Relaxed crystal structures

As2Te2S (R-3m), relaxed in HSE06+D3:
{"group": "R-3m", "cell": {"a": 3.841, "c": 27.766}, "sites": [["As", "6c", 0, 0, 0.388], ["Te", "6c", 0, 0, 0.2205], ["S", "3a", 0, 0, 0]]}

SbAsO3 (P21/c), relaxed in HSE06+D3:
{"group": "P2_1/c", "cell": {"a": 4.51, "b": 12.917, "c": 6.667, "beta": 127.03}, "sites": [["Sb", "4e", 0.1825, 0.1436, 0.1735], ["As", "4e", 0.2775, 0.0937, 0.7386], ["O", "4e", 0.0199, 0.592, 0.6704], ["O", "4e", 0.1358, 0.2106, 0.5659], ["O", "4e", 0.349, 0.6381, 0.4564]]}

As2Te2S (R-3m), relaxed in r2SCAN:
{"group": "R-3m", "cell": {"a": 3.919, "c": 30.075}, "sites": [["As", "6c", 0, 0, 0.3855], ["Te", "6c", 0, 0, 0.2272], ["S", "3a", 0, 0, 0]]}
